Relaxed structures: P41212 TeO2(100) on Fm-3m Cs2TeCl6(100)

3 cells of TeO2(100) on 2 of Cs2TeCl6(100), with [001] along [011]; the film is strained by +2.5% and −3.4% in the plane and −0.3% along its normal. The learned potential PET-MAD placed the film on the substrate, for up to three pairs of terminations. DFT then relaxed up to 6 Å on each side of the interface, with the rest of the substrate held and the rest of the film rigid, and the same atoms of each slab alone.

The interface (48 Cl, 16 Cs, 96 O and 56 Te atoms), relaxed in r2SCAN+rVV10:
216
Lattice="7.3418 0 0 0 14.6835 0 0 0 56" pbc="T T F"
Cl 3.665 3.672 7.55
Cl 3.665 11.014 7.55
Cs 3.669 0.001 7.897
Cs 3.669 7.343 7.897
Te 3.674 3.671 10.14
Te 3.674 11.013 10.14
Cl 5.466 1.849 10.197
Cl 1.875 1.853 10.198
Cl 1.876 5.484 10.201
Cl 5.469 5.486 10.195
Cl 1.875 9.195 10.198
Cl 5.466 9.191 10.197
Cl 1.876 12.826 10.201
Cl 5.469 12.827 10.195
Cl 3.676 3.669 12.686
Cl 3.676 11.01 12.686
Cs 3.674 -0.001 12.827
Cs 0.005 3.668 12.755
Cs 3.674 7.341 12.827
Cl 7.339 7.338 12.835
Cs 0.005 11.009 12.755
Cl 7.339 14.68 12.835
Te 0 0 15.398
Cl 1.803 1.803 15.398
Cl 5.539 1.803 15.398
Cl 1.803 5.539 15.398
Cl 5.539 5.539 15.398
Te 0 7.342 15.398
Cl 1.803 9.145 15.398
Cl 5.539 9.145 15.398
Cl 1.803 12.88 15.398
Cl 5.539 12.88 15.398
Cl 0 0 17.948
Cl 0 7.342 17.948
Cs 3.671 0 17.993
Cs 0 3.671 17.993
Cl 3.671 3.671 18.039
Cs 3.671 7.342 17.993
Cs 0 11.013 17.993
Cl 3.671 11.013 18.039
Cl 1.868 1.868 20.589
Cl 5.474 1.868 20.589
Te 3.671 3.671 20.589
Cl 1.868 5.474 20.589
Cl 5.474 5.474 20.589
Cl 1.868 9.209 20.589
Cl 5.474 9.209 20.589
Te 3.671 11.013 20.589
Cl 1.868 12.816 20.589
Cl 5.474 12.816 20.589
Cl 3.667 11.017 23.14
Cs 3.669 0.004 23.209
Cs 7.326 3.613 23.227
Cl 3.67 3.675 23.152
Cs 3.605 7.315 23.213
Cs 7.324 11.055 23.154
Cl 7.245 14.665 23.228
Cl 7.255 7.273 23.351
Cl 5.471 9.173 25.642
Cl 1.822 1.757 25.729
Cl 1.723 9.165 25.677
Cl 1.859 12.908 25.664
Te 7.23 7.401 25.821
Te 7.329 14.627 25.811
Cl 5.494 1.758 25.919
Cl 5.492 5.54 25.879
Cl 1.757 5.613 25.856
Cl 5.61 12.764 25.928
Cs 0.278 3.511 28.147
Cl 0.068 14.627 28.317
Cs 0.874 11.118 28.379
Cl 6.899 7.699 28.498
Te 4.138 1.154 29.54
Te 4.751 6.111 29.736
Te 4.53 10.871 29.796
O 2.768 2.398 29.95
O 3.702 7.611 29.973
O 5.577 2.113 30.111
O 3.293 12.243 30.068
O 6.102 11.616 30.404
O 1.483 9.229 30.679
O 3.799 4.868 30.887
O 1.245 13.932 30.882
O 1.041 4.246 30.96
O 4.03 0.044 31.136
O 6.012 6.335 31.101
O 4.234 9.867 31.398
Te 2.607 3.578 31.673
Te 2.754 8.557 31.767
Te 2.728 13.411 31.819
Te 6.565 8.19 32.037
Te 6.644 13.216 31.988
Te 6.566 3.494 32.078
O 0.517 2.205 32.582
O 0.638 12.021 32.596
O 0.696 7.206 32.675
O 5.221 12.502 33.077
O 2.406 0.309 33.178
O 5.145 2.776 33.185
O 2.44 5.138 33.191
O 5.183 7.741 33.249
O 2.412 10.029 33.195
O 6.945 9.612 33.542
O 6.984 4.703 33.599
O 6.972 14.444 33.601
Te 0.985 10.695 34.236
Te 0.989 0.915 34.261
Te 1.072 5.82 34.269
Te 4.665 1.178 34.373
Te 4.676 6.041 34.387
Te 4.682 10.954 34.36
O 3.256 12.08 34.943
O 3.217 2.256 34.984
O 3.221 7.13 34.955
O 6.051 1.66 35.572
O 1.385 4.218 35.575
O 6.051 6.554 35.572
O 1.385 9.113 35.575
O 6.051 11.449 35.572
O 1.385 14.007 35.575
O 4.202 4.704 35.995
O 4.202 9.598 35.995
O 4.202 14.493 35.995
Te 2.829 3.553 36.6
Te 2.829 8.447 36.6
Te 2.829 13.342 36.6
Te 6.494 3.372 36.806
Te 6.494 8.266 36.806
Te 6.494 13.161 36.806
O 0.571 2.216 37.367
O 0.571 7.111 37.367
O 0.571 12.005 37.367
O 5.088 2.84 37.949
O 5.088 7.734 37.949
O 5.088 12.629 37.949
O 2.419 0.28 37.952
O 2.419 5.174 37.952
O 2.419 10.069 37.952
O 6.949 4.686 38.377
O 6.949 9.581 38.377
O 6.949 14.475 38.377
Te 0.978 0.941 38.984
Te 0.978 5.836 38.984
Te 0.978 10.73 38.984
Te 4.651 1.122 39.186
Te 4.651 6.017 39.186
Te 4.651 10.911 39.186
O 3.236 2.291 39.738
O 3.236 7.185 39.738
O 3.236 12.08 39.738
O 6.051 1.66 40.333
O 1.385 4.218 40.336
O 6.051 6.554 40.333
O 1.385 9.113 40.336
O 6.051 11.449 40.333
O 1.385 14.007 40.336
O 4.202 4.704 40.756
O 4.202 9.598 40.756
O 4.202 14.493 40.756
Te 2.829 3.553 41.362
Te 2.829 8.447 41.362
Te 2.829 13.342 41.362
Te 6.494 3.372 41.567
Te 6.494 8.266 41.567
Te 6.494 13.161 41.567
O 0.571 2.216 42.129
O 0.571 7.111 42.129
O 0.571 12.005 42.129
O 2.419 0.28 42.713
O 5.088 2.84 42.71
O 2.419 5.174 42.713
O 5.088 7.734 42.71
O 2.419 10.069 42.713
O 5.088 12.629 42.71
O 6.945 4.646 43.202
O 6.945 9.54 43.202
O 6.945 14.435 43.202
Te 1.007 0.877 43.824
Te 1.007 5.771 43.824
Te 1.007 10.666 43.824
Te 4.657 1.149 43.929
Te 4.657 6.043 43.929
Te 4.657 10.938 43.929
O 3.251 2.222 44.632
O 3.251 7.117 44.632
O 3.251 12.011 44.632
O 6.064 1.768 45.028
O 6.064 6.662 45.028
O 6.064 11.557 45.028
O 1.51 4.247 45.154
O 1.51 9.142 45.154
O 1.51 14.037 45.154
O 4.336 4.644 45.529
O 4.336 9.538 45.529
O 4.336 14.433 45.529
Te 2.948 3.562 46.24
Te 2.948 8.457 46.24
Te 2.948 13.351 46.24
Te 6.37 3.327 46.404
Te 6.37 8.221 46.404
Te 6.37 13.116 46.404
O 0.429 1.956 46.876
O 0.429 6.851 46.876
O 0.429 11.745 46.876
O 4.946 2.771 47.41
O 4.946 7.665 47.41
O 4.946 12.56 47.41
O 2.545 0.327 47.662
O 2.545 5.221 47.662
O 2.545 10.116 47.662
O 7.183 4.319 48.186
O 7.183 9.213 48.186
O 7.183 14.108 48.186
Te 0.939 0.92 48.405
Te 0.939 5.814 48.405
Te 0.939 10.709 48.405

The strained slab of P41212 TeO2(100) alone (96 O and 48 Te atoms), relaxed in r2SCAN+rVV10:
144
Lattice="7.3418 0 0 0 14.6835 0 0 0 32" pbc="T T F"
Te 4.587 1.17 6.714
Te 4.587 6.064 6.713
Te 4.587 10.958 6.712
O 3.494 2.657 6.916
O 3.494 7.551 6.916
O 3.494 12.445 6.915
O 6.176 1.752 7.455
O 6.176 6.646 7.455
O 6.176 11.54 7.455
O 1.274 4.21 7.722
O 1.274 9.105 7.721
O 1.275 13.998 7.721
O 4.066 0.131 8.228
O 4.066 5.026 8.228
O 4.066 9.92 8.226
Te 2.692 3.647 8.711
Te 2.692 8.541 8.71
Te 2.693 13.435 8.71
Te 6.619 3.403 8.893
Te 6.619 8.297 8.893
Te 6.619 13.191 8.893
O 0.66 2.302 9.556
O 0.66 7.196 9.556
O 0.66 12.091 9.556
O 5.211 2.727 10.003
O 5.211 7.621 10.003
O 5.21 12.515 10.003
O 2.38 0.257 10.122
O 2.379 5.152 10.124
O 2.379 10.047 10.123
O 6.93 4.735 10.475
O 6.93 9.629 10.475
O 6.931 14.523 10.474
Te 0.975 0.925 11.183
Te 0.974 5.82 11.184
Te 0.974 10.715 11.184
Te 4.657 1.16 11.275
Te 4.657 6.055 11.275
Te 4.657 10.949 11.275
O 3.233 2.289 11.849
O 3.233 7.184 11.849
O 3.233 12.078 11.849
O 6.025 1.663 12.48
O 1.359 4.221 12.483
O 6.025 6.558 12.48
O 1.359 9.116 12.483
O 6.025 11.452 12.48
O 1.359 14.01 12.483
O 4.176 4.707 12.903
O 4.176 9.602 12.903
O 4.176 14.496 12.903
Te 2.803 3.556 13.508
Te 2.803 8.45 13.508
Te 2.803 13.345 13.508
Te 6.468 3.375 13.714
Te 6.468 8.269 13.714
Te 6.468 13.164 13.714
O 0.545 2.22 14.276
O 0.545 7.114 14.276
O 0.545 12.009 14.276
O 2.393 0.283 14.86
O 5.062 2.843 14.857
O 2.393 5.177 14.86
O 5.062 7.737 14.857
O 2.393 10.072 14.86
O 5.062 12.632 14.857
O 6.923 4.689 15.285
O 6.923 9.584 15.285
O 6.923 14.479 15.285
Te 0.952 0.944 15.893
Te 0.952 5.839 15.893
Te 0.952 10.733 15.893
Te 4.625 1.125 16.094
Te 4.625 6.02 16.094
Te 4.625 10.915 16.094
O 3.21 2.294 16.646
O 3.21 7.188 16.646
O 3.21 12.083 16.646
O 6.025 1.663 17.241
O 1.359 4.221 17.244
O 6.025 6.558 17.241
O 1.359 9.116 17.244
O 6.025 11.452 17.241
O 1.359 14.01 17.244
O 4.176 4.707 17.665
O 4.176 9.602 17.665
O 4.176 14.496 17.665
Te 2.803 3.556 18.27
Te 2.803 8.45 18.27
Te 2.803 13.345 18.27
Te 6.468 3.375 18.476
Te 6.468 8.269 18.476
Te 6.468 13.164 18.476
O 0.545 2.22 19.037
O 0.545 7.114 19.037
O 0.545 12.009 19.037
O 2.393 0.283 19.622
O 5.062 2.843 19.618
O 2.393 5.177 19.622
O 5.062 7.737 19.618
O 2.393 10.072 19.622
O 5.062 12.632 19.618
O 6.919 4.649 20.11
O 6.919 9.544 20.11
O 6.919 14.438 20.11
Te 0.981 0.88 20.732
Te 0.981 5.774 20.732
Te 0.981 10.669 20.732
Te 4.631 1.152 20.837
Te 4.631 6.046 20.837
Te 4.631 10.941 20.837
O 3.225 2.226 21.54
O 3.225 7.12 21.54
O 3.225 12.015 21.54
O 6.038 1.771 21.936
O 6.038 6.665 21.936
O 6.038 11.56 21.936
O 1.484 4.251 22.062
O 1.484 9.145 22.062
O 1.484 14.04 22.062
O 4.31 4.647 22.437
O 4.31 9.541 22.437
O 4.31 14.436 22.437
Te 2.922 3.565 23.148
Te 2.922 8.46 23.148
Te 2.922 13.354 23.148
Te 6.344 3.33 23.312
Te 6.344 8.224 23.312
Te 6.344 13.119 23.312
O 0.403 1.959 23.784
O 0.403 6.854 23.784
O 0.403 11.748 23.784
O 4.92 2.774 24.318
O 4.92 7.669 24.318
O 4.92 12.563 24.318
O 2.519 0.33 24.571
O 2.519 5.224 24.571
O 2.519 10.119 24.571
O 7.157 4.322 25.095
O 7.157 9.217 25.095
O 7.157 14.111 25.095
Te 0.913 0.923 25.313
Te 0.913 5.818 25.313
Te 0.913 10.712 25.313
